Relaxed structures: Nb5MoSn2

In Nb5MoSn2, a fraction x of the Mo atoms was replaced by W. Every composition used one cell of 16 atoms with 2 of these sites, and the atoms and the lattice relaxed.

Nb10MoWSn4 (I-42m), relaxed in PBEsol (VASP):
{"group": "I-42m", "cell": {"a": 7.366, "c": 10.491}, "sites": [["Mo", "2b", 0, 0, 0.5], ["Nb", "4e", 0, 0, 0.2512], ["Nb", "16j", 0.1255, 0.3728, 0.1235], ["Sn", "8i", 0.2497, 0.2497, 0.3743], ["W", "2a", 0, 0, 0]]}

Nb5WSn2 (P-4m2), relaxed in PBEsol (VASP):
{"group": "P-4m2", "cell": {"a": 5.205, "c": 5.259}, "sites": [["Nb", "1a", 0, 0, 0], ["Nb", "4k", 0.2466, 0.5, 0.2541], ["Sn", "2g", 0, 0.5, 0.7526], ["W", "1d", 0, 0, 0.5]]}
